Relaxed structures from a DFT study of an adlayer of (CH3)3CN on Si-terminated tetragonal MoSi2(112)

They can include metastable forms and reference structures, such as a clean host or a free molecule. Learned potentials proposed many of the starting structures, and made any amorphous part.

A slab (C4H9Mo32NSi80), relaxed in rev-vdW-DF2 with the first 64 atoms held:
126
Lattice="12.8556 0 0 -0.0108 12.8556 0 0 0 27.5" pbc="T T F"
Si 0.033 0.033 6
Si 6.461 0.033 6
Si 3.244 3.247 6
Si 9.672 3.247 6
Si 0.028 6.461 6
Si 6.456 6.461 6
Si 3.239 9.675 6
Si 9.667 9.675 6
Si 4.03 0.817 6.673
Si 10.458 0.817 6.673
Si 0.814 4.031 6.673
Si 7.242 4.031 6.673
Si 4.025 7.245 6.673
Si 10.453 7.245 6.673
Si 0.808 10.459 6.673
Si 7.236 10.459 6.673
Mo 1.63 1.631 7.321
Mo 8.058 1.631 7.321
Mo 4.841 4.845 7.321
Mo 11.269 4.845 7.321
Mo 1.624 8.059 7.321
Mo 8.052 8.059 7.321
Mo 4.836 11.273 7.321
Mo 11.263 11.273 7.321
Si 5.657 2.445 7.968
Si 12.085 2.445 7.968
Si 2.44 5.659 7.968
Si 8.868 5.659 7.968
Si 5.652 8.873 7.968
Si 12.079 8.873 7.968
Si 2.435 12.087 7.968
Si 8.863 12.087 7.968
Si 0.015 0.015 8.641
Si 6.443 0.015 8.641
Si 3.226 3.229 8.641
Si 9.654 3.229 8.641
Si 0.01 6.443 8.641
Si 6.438 6.443 8.641
Si 3.221 9.657 8.641
Si 9.649 9.657 8.641
Mo 4.042 0.829 9.289
Mo 10.47 0.829 9.289
Mo 0.826 4.043 9.289
Mo 7.253 4.043 9.289
Mo 4.037 7.257 9.289
Mo 10.465 7.257 9.289
Mo 0.82 10.471 9.289
Mo 7.248 10.471 9.289
Si 1.642 1.643 9.937
Si 8.069 1.643 9.937
Si 4.853 4.857 9.937
Si 11.281 4.857 9.937
Si 1.636 8.071 9.937
Si 8.064 8.071 9.937
Si 4.847 11.285 9.937
Si 11.275 11.285 9.937
Si 5.639 2.427 10.609
Si 12.066 2.427 10.609
Si 2.422 5.641 10.609
Si 8.85 5.641 10.609
Si 5.633 8.855 10.609
Si 12.061 8.855 10.609
Si 2.417 12.069 10.609
Si 8.845 12.069 10.609
Mo 0.027 0.026 11.262
Mo 6.451 0.026 11.28
Mo 3.23 3.221 11.303
Mo 9.662 3.237 11.251
Mo 6.445 6.447 11.255
Mo 0.014 6.453 11.262
Mo 3.235 9.667 11.252
Mo 9.656 9.667 11.266
Si 7.23 4.035 11.844
Si 4.029 0.819 11.88
Si 10.448 0.826 11.858
Si 0.805 4.032 11.861
Si 4.026 7.238 11.857
Si 10.453 7.243 11.858
Si 0.797 10.456 11.851
Si 7.248 10.451 11.857
Si 4.838 11.234 12.638
Si 1.593 1.603 12.691
Si 8.063 1.63 12.711
Si 11.255 4.855 12.698
Si 1.634 8.069 12.721
Si 8.047 8.054 12.733
Si 11.269 11.27 12.722
Si 4.861 4.859 12.752
Mo 5.627 2.402 13.2
Mo 12.043 2.407 13.164
Mo 2.395 5.635 13.17
Mo 8.835 5.618 13.17
Mo 5.61 8.838 13.171
Mo 12.037 8.837 13.175
Mo 2.402 12.035 13.165
Mo 8.818 12.054 13.181
Si 9.718 3.196 13.847
Si 3.077 3.322 13.84
Si 3.251 9.649 13.848
Si 6.457 0.017 13.877
Si 6.451 6.419 13.859
Si 12.845 6.487 13.858
Si 9.634 9.674 13.863
Si 0.048 12.84 13.858
Si 7.409 3.812 14.311
Si 0.869 10.29 14.342
Si 7.156 10.428 14.347
Si 4.115 0.549 14.354
Si 10.559 0.613 14.355
Si 0.558 4.159 14.359
Si 4.025 7.169 14.36
Si 10.301 7.284 14.356
N 4.088 2.296 14.921
H 5.37 4.391 16.163
H 3.616 4.674 16.326
C 4.199 2.571 16.417
H 6.304 1.995 16.539
H 2.027 2.723 16.632
C 4.455 4.054 16.674
H 5.167 0.658 16.871
H 2.667 1.078 16.882
C 5.341 1.74 17.006
C 2.867 2.148 17.054
H 4.58 4.224 17.753
H 5.412 1.932 18.086
H 2.894 2.327 18.139

A slab (C4H9Mo32NSi80), relaxed in rev-vdW-DF2 with the first 64 atoms held:
126
Lattice="12.8556 0 0 -0.0108 12.8556 0 0 0 27.5" pbc="T T F"
Si 0.033 0.033 6
Si 6.461 0.033 6
Si 3.244 3.247 6
Si 9.672 3.247 6
Si 0.028 6.461 6
Si 6.456 6.461 6
Si 3.239 9.675 6
Si 9.667 9.675 6
Si 4.03 0.817 6.673
Si 10.458 0.817 6.673
Si 0.814 4.031 6.673
Si 7.242 4.031 6.673
Si 4.025 7.245 6.673
Si 10.453 7.245 6.673
Si 0.808 10.459 6.673
Si 7.236 10.459 6.673
Mo 1.63 1.631 7.321
Mo 8.058 1.631 7.321
Mo 4.841 4.845 7.321
Mo 11.269 4.845 7.321
Mo 1.624 8.059 7.321
Mo 8.052 8.059 7.321
Mo 4.836 11.273 7.321
Mo 11.263 11.273 7.321
Si 5.657 2.445 7.968
Si 12.085 2.445 7.968
Si 2.44 5.659 7.968
Si 8.868 5.659 7.968
Si 5.652 8.873 7.968
Si 12.079 8.873 7.968
Si 2.435 12.087 7.968
Si 8.863 12.087 7.968
Si 0.015 0.015 8.641
Si 6.443 0.015 8.641
Si 3.226 3.229 8.641
Si 9.654 3.229 8.641
Si 0.01 6.443 8.641
Si 6.438 6.443 8.641
Si 3.221 9.657 8.641
Si 9.649 9.657 8.641
Mo 4.042 0.829 9.289
Mo 10.47 0.829 9.289
Mo 0.826 4.043 9.289
Mo 7.253 4.043 9.289
Mo 4.037 7.257 9.289
Mo 10.465 7.257 9.289
Mo 0.82 10.471 9.289
Mo 7.248 10.471 9.289
Si 1.642 1.643 9.937
Si 8.069 1.643 9.937
Si 4.853 4.857 9.937
Si 11.281 4.857 9.937
Si 1.636 8.071 9.937
Si 8.064 8.071 9.937
Si 4.847 11.285 9.937
Si 11.275 11.285 9.937
Si 5.639 2.427 10.609
Si 12.066 2.427 10.609
Si 2.422 5.641 10.609
Si 8.85 5.641 10.609
Si 5.633 8.855 10.609
Si 12.061 8.855 10.609
Si 2.417 12.069 10.609
Si 8.845 12.069 10.609
Mo 0.022 0.021 11.248
Mo 6.449 0.017 11.27
Mo 3.212 3.226 11.312
Mo 9.674 3.24 11.254
Mo 0.017 6.454 11.265
Mo 6.45 6.454 11.256
Mo 3.237 9.668 11.256
Mo 9.654 9.669 11.263
Si 0.801 10.457 11.849
Si 7.242 10.451 11.849
Si 4.029 0.822 11.867
Si 10.447 0.822 11.852
Si 0.83 4.019 11.853
Si 7.251 4.037 11.859
Si 10.454 7.242 11.851
Si 4.017 7.251 11.858
Si 1.574 1.593 12.604
Si 8.078 1.635 12.745
Si 4.884 4.871 12.679
Si 11.251 4.867 12.708
Si 1.644 8.061 12.738
Si 8.039 8.068 12.728
Si 4.83 11.271 12.708
Si 11.274 11.277 12.728
Mo 5.628 2.414 13.132
Mo 12.042 2.403 13.168
Mo 2.403 5.606 13.188
Mo 8.831 5.617 13.172
Mo 5.61 8.836 13.175
Mo 12.037 8.844 13.174
Mo 2.405 12.043 13.172
Mo 8.825 12.052 13.175
Si 0.069 0.008 13.839
Si 6.418 0.063 13.87
Si 9.689 3.212 13.853
Si 6.475 6.425 13.868
Si 12.833 6.53 13.865
Si 3.253 9.64 13.854
Si 9.624 9.707 13.863
Si 3.418 3.409 14.029
Si 10.548 0.617 14.34
Si 0.492 4.215 14.283
Si 4.083 7.08 14.349
Si 10.214 7.352 14.329
Si 0.86 10.315 14.329
Si 7.038 10.544 14.322
Si 3.896 0.864 14.375
Si 7.307 3.831 14.358
N 3.348 2.247 15.367
H 0.749 1.943 16.339
H 1.668 0.435 16.594
H 1.895 4.211 16.707
C 2.866 2.249 16.778
C 1.551 1.476 16.93
H 3.629 4.264 17.113
H 4.106 0.522 17.27
C 2.698 3.694 17.256
H 4.921 2.096 17.496
C 3.965 1.564 17.606
H 1.241 1.464 17.986
H 2.437 3.706 18.324
H 3.688 1.542 18.671

A slab (C8H18Mo32N2Si80), relaxed in rev-vdW-DF2 with the first 64 atoms held:
140
Lattice="12.8556 0 0 -0.0108 12.8556 0 0 0 27.5" pbc="T T F"
Si 0.033 0.033 6
Si 6.461 0.033 6
Si 3.244 3.247 6
Si 9.672 3.247 6
Si 0.028 6.461 6
Si 6.456 6.461 6
Si 3.239 9.675 6
Si 9.667 9.675 6
Si 4.03 0.817 6.673
Si 10.458 0.817 6.673
Si 0.814 4.031 6.673
Si 7.242 4.031 6.673
Si 4.025 7.245 6.673
Si 10.453 7.245 6.673
Si 0.808 10.459 6.673
Si 7.236 10.459 6.673
Mo 1.63 1.631 7.321
Mo 8.058 1.631 7.321
Mo 4.841 4.845 7.321
Mo 11.269 4.845 7.321
Mo 1.624 8.059 7.321
Mo 8.052 8.059 7.321
Mo 4.836 11.273 7.321
Mo 11.263 11.273 7.321
Si 5.657 2.445 7.968
Si 12.085 2.445 7.968
Si 2.44 5.659 7.968
Si 8.868 5.659 7.968
Si 5.652 8.873 7.968
Si 12.079 8.873 7.968
Si 2.435 12.087 7.968
Si 8.863 12.087 7.968
Si 0.015 0.015 8.641
Si 6.443 0.015 8.641
Si 3.226 3.229 8.641
Si 9.654 3.229 8.641
Si 0.01 6.443 8.641
Si 6.438 6.443 8.641
Si 3.221 9.657 8.641
Si 9.649 9.657 8.641
Mo 4.042 0.829 9.289
Mo 10.47 0.829 9.289
Mo 0.826 4.043 9.289
Mo 7.253 4.043 9.289
Mo 4.037 7.257 9.289
Mo 10.465 7.257 9.289
Mo 0.82 10.471 9.289
Mo 7.248 10.471 9.289
Si 1.642 1.643 9.937
Si 8.069 1.643 9.937
Si 4.853 4.857 9.937
Si 11.281 4.857 9.937
Si 1.636 8.071 9.937
Si 8.064 8.071 9.937
Si 4.847 11.285 9.937
Si 11.275 11.285 9.937
Si 5.639 2.427 10.609
Si 12.066 2.427 10.609
Si 2.422 5.641 10.609
Si 8.85 5.641 10.609
Si 5.633 8.855 10.609
Si 12.061 8.855 10.609
Si 2.417 12.069 10.609
Si 8.845 12.069 10.609
Mo 6.449 0.026 11.245
Mo 0.016 6.453 11.245
Mo 0.024 0.013 11.302
Mo 3.236 3.235 11.262
Mo 9.659 3.238 11.28
Mo 6.446 6.441 11.302
Mo 3.226 9.666 11.28
Mo 9.659 9.663 11.262
Si 4.015 0.815 11.841
Si 10.438 7.243 11.841
Si 10.46 0.814 11.87
Si 0.809 4.03 11.866
Si 7.24 4.04 11.88
Si 4.027 7.242 11.869
Si 0.807 10.467 11.88
Si 7.231 10.457 11.866
Si 8.048 1.595 12.611
Si 1.615 8.023 12.611
Si 1.642 1.63 12.737
Si 4.809 4.819 12.718
Si 11.274 4.849 12.697
Si 8.064 8.058 12.737
Si 11.232 11.247 12.718
Si 4.841 11.277 12.697
Mo 5.632 2.398 13.171
Mo 12.045 2.425 13.171
Mo 2.388 5.628 13.154
Mo 8.848 5.616 13.21
Mo 12.055 8.825 13.171
Mo 5.612 8.853 13.172
Mo 2.415 12.044 13.209
Mo 8.81 12.056 13.154
Si 0.074 6.411 13.838
Si 6.496 12.839 13.838
Si 12.68 0.081 13.867
Si 3.253 3.195 13.859
Si 9.677 3.23 13.878
Si 6.247 6.509 13.867
Si 9.676 9.622 13.859
Si 3.244 9.659 13.878
Si 4.21 0.594 14.312
Si 10.633 7.021 14.312
Si 10.288 0.847 14.381
Si 7.33 3.772 14.36
Si 0.89 3.891 14.387
Si 3.854 7.275 14.38
Si 0.897 10.199 14.36
Si 7.313 10.319 14.387
N 7.317 5.516 14.931
N 0.885 11.944 14.931
H 2.173 1.19 16.163
H 8.611 7.606 16.17
H 0.418 1.456 16.342
H 6.858 7.888 16.338
C 7.444 5.784 16.425
C 1.013 12.213 16.425
H 9.552 5.216 16.523
H 3.125 11.664 16.521
C 1.266 0.843 16.682
H 5.275 5.932 16.674
C 7.697 7.267 16.684
H 11.698 12.341 16.676
H 8.424 3.875 16.867
H 5.921 4.286 16.899
H 2.01 10.312 16.865
H 12.361 10.702 16.906
C 8.595 4.957 17.002
C 2.172 11.396 17
C 6.121 5.354 17.079
C 12.55 11.773 17.081
H 1.4 1.014 17.761
H 7.827 7.437 17.763
H 8.678 5.15 18.081
H 2.254 11.589 18.079
H 6.165 5.523 18.165
H 12.594 11.946 18.167

A slab (C8H18Mo32N2Si80), relaxed in rev-vdW-DF2 with the first 64 atoms held:
140
Lattice="12.8556 0 0 -0.0108 12.8556 0 0 0 27.5" pbc="T T F"
Si 0.033 0.033 6
Si 6.461 0.033 6
Si 3.244 3.247 6
Si 9.672 3.247 6
Si 0.028 6.461 6
Si 6.456 6.461 6
Si 3.239 9.675 6
Si 9.667 9.675 6
Si 4.03 0.817 6.673
Si 10.458 0.817 6.673
Si 0.814 4.031 6.673
Si 7.242 4.031 6.673
Si 4.025 7.245 6.673
Si 10.453 7.245 6.673
Si 0.808 10.459 6.673
Si 7.236 10.459 6.673
Mo 1.63 1.631 7.321
Mo 8.058 1.631 7.321
Mo 4.841 4.845 7.321
Mo 11.269 4.845 7.321
Mo 1.624 8.059 7.321
Mo 8.052 8.059 7.321
Mo 4.836 11.273 7.321
Mo 11.263 11.273 7.321
Si 5.657 2.445 7.968
Si 12.085 2.445 7.968
Si 2.44 5.659 7.968
Si 8.868 5.659 7.968
Si 5.652 8.873 7.968
Si 12.079 8.873 7.968
Si 2.435 12.087 7.968
Si 8.863 12.087 7.968
Si 0.015 0.015 8.641
Si 6.443 0.015 8.641
Si 3.226 3.229 8.641
Si 9.654 3.229 8.641
Si 0.01 6.443 8.641
Si 6.438 6.443 8.641
Si 3.221 9.657 8.641
Si 9.649 9.657 8.641
Mo 4.042 0.829 9.289
Mo 10.47 0.829 9.289
Mo 0.826 4.043 9.289
Mo 7.253 4.043 9.289
Mo 4.037 7.257 9.289
Mo 10.465 7.257 9.289
Mo 0.82 10.471 9.289
Mo 7.248 10.471 9.289
Si 1.642 1.643 9.937
Si 8.069 1.643 9.937
Si 4.853 4.857 9.937
Si 11.281 4.857 9.937
Si 1.636 8.071 9.937
Si 8.064 8.071 9.937
Si 4.847 11.285 9.937
Si 11.275 11.285 9.937
Si 5.639 2.427 10.609
Si 12.066 2.427 10.609
Si 2.422 5.641 10.609
Si 8.85 5.641 10.609
Si 5.633 8.855 10.609
Si 12.061 8.855 10.609
Si 2.417 12.069 10.609
Si 8.845 12.069 10.609
Mo 6.446 0.024 11.249
Mo 9.657 9.66 11.249
Mo 0.024 0.012 11.302
Mo 3.239 3.238 11.25
Mo 9.651 3.238 11.302
Mo 6.443 6.449 11.286
Mo 0.018 6.456 11.25
Mo 3.227 9.662 11.286
Si 4.017 0.813 11.833
Si 10.45 7.231 11.834
Si 10.45 0.809 11.882
Si 0.81 4.027 11.867
Si 7.254 4.028 11.88
Si 4.028 7.248 11.857
Si 0.806 10.471 11.88
Si 7.231 10.453 11.853
Si 4.797 4.834 12.645
Si 1.613 8.015 12.645
Si 8.038 1.602 12.697
Si 8.055 8.065 12.706
Si 4.84 11.277 12.707
Si 11.233 11.254 12.697
Si 1.649 1.635 12.757
Si 11.273 4.866 12.756
Mo 8.803 12.028 13.13
Mo 5.625 2.409 13.173
Mo 12.068 2.429 13.154
Mo 2.404 5.622 13.167
Mo 8.826 5.654 13.203
Mo 5.614 8.834 13.182
Mo 12.043 8.841 13.173
Mo 2.431 12.044 13.203
Si 6.478 0.005 13.845
Si 3.226 3.228 13.843
Si 0.005 6.449 13.843
Si 9.633 9.7 13.846
Si 12.673 0.081 13.879
Si 9.72 3.032 13.879
Si 6.438 6.468 13.886
Si 3.245 9.657 13.886
Si 4.123 0.708 14.305
Si 3.972 7.193 14.338
Si 10.321 7.357 14.304
Si 10.359 0.718 14.427
Si 0.771 4.014 14.389
Si 6.989 4.138 14.355
Si 0.915 10.207 14.355
Si 7.182 10.429 14.37
N 8.735 4.13 14.928
N 0.906 11.953 14.928
H 2.178 1.22 16.168
H 10.861 5.383 16.157
H 0.419 1.456 16.333
H 11.092 3.625 16.34
C 9.005 4.27 16.421
C 1.046 12.222 16.422
H 8.492 6.393 16.496
H 3.167 11.703 16.494
C 1.273 0.856 16.681
H 9.091 2.1 16.7
C 10.495 4.484 16.679
H 11.732 12.315 16.703
H 7.466 2.797 16.923
H 7.123 5.304 16.855
H 2.075 10.338 16.856
H 12.423 10.687 16.918
C 8.209 5.449 16.985
C 2.223 11.424 16.985
C 8.541 2.969 17.095
C 12.599 11.76 17.094
H 1.398 1.028 17.76
H 10.668 4.619 17.757
H 8.407 5.538 18.064
H 2.315 11.622 18.063
H 8.715 3.023 18.18
H 12.655 11.929 18.18

A slab (C8H18Mo32N2Si80), relaxed in rev-vdW-DF2 with the first 64 atoms held:
140
Lattice="12.8556 0 0 -0.0108 12.8556 0 0 0 27.5" pbc="T T F"
Si 0.033 0.033 6
Si 6.461 0.033 6
Si 3.244 3.247 6
Si 9.672 3.247 6
Si 0.028 6.461 6
Si 6.456 6.461 6
Si 3.239 9.675 6
Si 9.667 9.675 6
Si 4.03 0.817 6.673
Si 10.458 0.817 6.673
Si 0.814 4.031 6.673
Si 7.242 4.031 6.673
Si 4.025 7.245 6.673
Si 10.453 7.245 6.673
Si 0.808 10.459 6.673
Si 7.236 10.459 6.673
Mo 1.63 1.631 7.321
Mo 8.058 1.631 7.321
Mo 4.841 4.845 7.321
Mo 11.269 4.845 7.321
Mo 1.624 8.059 7.321
Mo 8.052 8.059 7.321
Mo 4.836 11.273 7.321
Mo 11.263 11.273 7.321
Si 5.657 2.445 7.968
Si 12.085 2.445 7.968
Si 2.44 5.659 7.968
Si 8.868 5.659 7.968
Si 5.652 8.873 7.968
Si 12.079 8.873 7.968
Si 2.435 12.087 7.968
Si 8.863 12.087 7.968
Si 0.015 0.015 8.641
Si 6.443 0.015 8.641
Si 3.226 3.229 8.641
Si 9.654 3.229 8.641
Si 0.01 6.443 8.641
Si 6.438 6.443 8.641
Si 3.221 9.657 8.641
Si 9.649 9.657 8.641
Mo 4.042 0.829 9.289
Mo 10.47 0.829 9.289
Mo 0.826 4.043 9.289
Mo 7.253 4.043 9.289
Mo 4.037 7.257 9.289
Mo 10.465 7.257 9.289
Mo 0.82 10.471 9.289
Mo 7.248 10.471 9.289
Si 1.642 1.643 9.937
Si 8.069 1.643 9.937
Si 4.853 4.857 9.937
Si 11.281 4.857 9.937
Si 1.636 8.071 9.937
Si 8.064 8.071 9.937
Si 4.847 11.285 9.937
Si 11.275 11.285 9.937
Si 5.639 2.427 10.609
Si 12.066 2.427 10.609
Si 2.422 5.641 10.609
Si 8.85 5.641 10.609
Si 5.633 8.855 10.609
Si 12.061 8.855 10.609
Si 2.417 12.069 10.609
Si 8.845 12.069 10.609
Mo 0.02 0.025 11.254
Mo 6.454 0.015 11.292
Mo 3.233 3.241 11.265
Mo 9.661 3.231 11.278
Mo 6.449 6.443 11.292
Mo 0.014 6.453 11.254
Mo 3.228 9.669 11.265
Mo 9.656 9.658 11.278
Si 4.015 0.813 11.861
Si 10.466 0.807 11.852
Si 0.807 4.037 11.867
Si 7.238 4.035 11.878
Si 4.01 7.241 11.861
Si 10.46 7.234 11.852
Si 0.802 10.465 11.867
Si 7.233 10.462 11.878
Si 1.616 1.637 12.697
Si 8.065 1.591 12.652
Si 4.811 4.837 12.721
Si 11.263 4.844 12.714
Si 8.06 8.018 12.652
Si 1.61 8.065 12.697
Si 4.805 11.264 12.721
Si 11.257 11.272 12.714
Mo 5.623 2.415 13.161
Mo 12.051 2.411 13.174
Mo 2.384 5.628 13.162
Mo 8.852 5.62 13.195
Mo 5.617 8.842 13.161
Mo 12.045 8.839 13.174
Mo 8.846 12.048 13.195
Mo 2.378 12.056 13.162
Si 0.024 6.425 13.848
Si 0.018 12.853 13.848
Si 6.278 0.082 13.86
Si 3.219 3.246 13.859
Si 9.677 3.223 13.875
Si 6.273 6.51 13.861
Si 3.213 9.674 13.859
Si 9.671 9.651 13.875
Si 10.537 0.714 14.339
Si 10.532 7.141 14.339
Si 3.853 0.871 14.366
Si 7.353 3.772 14.353
Si 0.765 3.99 14.389
Si 3.846 7.299 14.366
Si 7.348 10.2 14.353
Si 0.758 10.419 14.389
N 7.332 5.514 14.934
N 7.326 11.942 14.934
H 8.549 1.208 16.196
H 8.543 7.635 16.193
H 6.783 1.426 16.361
C 7.438 5.773 16.429
H 6.778 7.854 16.363
C 7.433 12.201 16.43
H 9.562 5.272 16.533
H 9.556 11.699 16.532
C 7.646 0.835 16.705
H 5.263 5.844 16.655
C 7.641 7.262 16.704
H 5.257 12.274 16.656
H 8.475 3.894 16.863
H 5.964 4.224 16.894
H 8.468 10.322 16.865
H 5.957 10.652 16.891
C 8.612 4.98 17.006
C 8.606 11.408 17.007
C 6.125 5.299 17.071
C 6.119 11.727 17.071
H 7.767 0.997 17.787
H 7.765 7.425 17.786
H 8.685 5.167 18.088
H 8.68 11.597 18.088
H 6.151 5.473 18.157
H 6.145 11.898 18.158

A slab (C8H18Mo32N2Si80), relaxed in rev-vdW-DF2 with the first 64 atoms held:
140
Lattice="12.8556 0 0 -0.0108 12.8556 0 0 0 27.5" pbc="T T F"
Si 0.033 0.033 6
Si 6.461 0.033 6
Si 3.244 3.247 6
Si 9.672 3.247 6
Si 0.028 6.461 6
Si 6.456 6.461 6
Si 3.239 9.675 6
Si 9.667 9.675 6
Si 4.03 0.817 6.673
Si 10.458 0.817 6.673
Si 0.814 4.031 6.673
Si 7.242 4.031 6.673
Si 4.025 7.245 6.673
Si 10.453 7.245 6.673
Si 0.808 10.459 6.673
Si 7.236 10.459 6.673
Mo 1.63 1.631 7.321
Mo 8.058 1.631 7.321
Mo 4.841 4.845 7.321
Mo 11.269 4.845 7.321
Mo 1.624 8.059 7.321
Mo 8.052 8.059 7.321
Mo 4.836 11.273 7.321
Mo 11.263 11.273 7.321
Si 5.657 2.445 7.968
Si 12.085 2.445 7.968
Si 2.44 5.659 7.968
Si 8.868 5.659 7.968
Si 5.652 8.873 7.968
Si 12.079 8.873 7.968
Si 2.435 12.087 7.968
Si 8.863 12.087 7.968
Si 0.015 0.015 8.641
Si 6.443 0.015 8.641
Si 3.226 3.229 8.641
Si 9.654 3.229 8.641
Si 0.01 6.443 8.641
Si 6.438 6.443 8.641
Si 3.221 9.657 8.641
Si 9.649 9.657 8.641
Mo 4.042 0.829 9.289
Mo 10.47 0.829 9.289
Mo 0.826 4.043 9.289
Mo 7.253 4.043 9.289
Mo 4.037 7.257 9.289
Mo 10.465 7.257 9.289
Mo 0.82 10.471 9.289
Mo 7.248 10.471 9.289
Si 1.642 1.643 9.937
Si 8.069 1.643 9.937
Si 4.853 4.857 9.937
Si 11.281 4.857 9.937
Si 1.636 8.071 9.937
Si 8.064 8.071 9.937
Si 4.847 11.285 9.937
Si 11.275 11.285 9.937
Si 5.639 2.427 10.609
Si 12.066 2.427 10.609
Si 2.422 5.641 10.609
Si 8.85 5.641 10.609
Si 5.633 8.855 10.609
Si 12.061 8.855 10.609
Si 2.417 12.069 10.609
Si 8.845 12.069 10.609
Mo 9.657 3.232 11.238
Mo 3.233 9.669 11.245
Mo 0.02 0.027 11.264
Mo 6.45 0.022 11.294
Mo 3.234 3.226 11.298
Mo 0.015 6.448 11.26
Mo 6.448 6.448 11.264
Mo 9.646 9.664 11.298
Si 4.022 0.834 11.88
Si 10.446 0.816 11.854
Si 0.805 4.033 11.873
Si 7.242 4.017 11.854
Si 4.029 7.229 11.858
Si 10.455 7.238 11.873
Si 0.793 10.462 11.858
Si 7.253 10.451 11.88
Si 4.803 11.24 12.577
Si 1.587 1.61 12.724
Si 8.059 1.633 12.7
Si 4.853 4.848 12.743
Si 11.256 4.833 12.655
Si 8.031 8.017 12.722
Si 1.637 8.073 12.711
Si 11.265 11.287 12.744
Mo 12.025 2.427 13.148
Mo 8.85 5.601 13.147
Mo 5.642 2.401 13.206
Mo 2.401 5.636 13.168
Mo 5.603 8.84 13.174
Mo 12.057 8.834 13.167
Mo 2.402 12.04 13.173
Mo 8.818 12.071 13.206
Si 9.648 3.233 13.829
Si 0.013 6.447 13.847
Si 3.235 9.681 13.838
Si 0.002 0.009 13.863
Si 6.46 0.033 13.897
Si 3.03 3.299 13.859
Si 6.423 6.439 13.863
Si 9.718 9.461 13.86
Si 4.111 0.577 14.351
Si 10.393 0.881 14.356
Si 7.272 4.005 14.355
Si 0.634 4.069 14.401
Si 10.489 7.068 14.402
Si 3.891 7.288 14.364
Si 0.818 10.364 14.365
Si 6.994 10.539 14.35
N 4.101 2.32 14.93
N 8.737 10.53 14.93
H 5.296 4.462 16.194
H 10.878 11.724 16.184
H 3.531 4.664 16.348
C 4.207 2.586 16.427
H 11.08 9.96 16.352
C 9.003 10.639 16.427
H 6.335 2.102 16.523
H 8.521 12.767 16.525
H 2.032 2.636 16.662
C 4.394 4.078 16.696
H 9.051 8.463 16.663
C 10.495 10.827 16.694
H 5.258 0.717 16.862
H 2.751 1.022 16.899
H 7.438 9.184 16.902
H 7.134 11.691 16.86
C 5.39 1.804 17.002
C 8.221 11.822 17.001
C 2.901 2.099 17.074
C 8.516 9.333 17.075
H 4.506 4.245 17.778
H 10.663 10.947 17.774
H 5.465 1.996 18.082
H 8.411 11.895 18.082
H 2.931 2.274 18.16
H 8.693 9.364 18.16
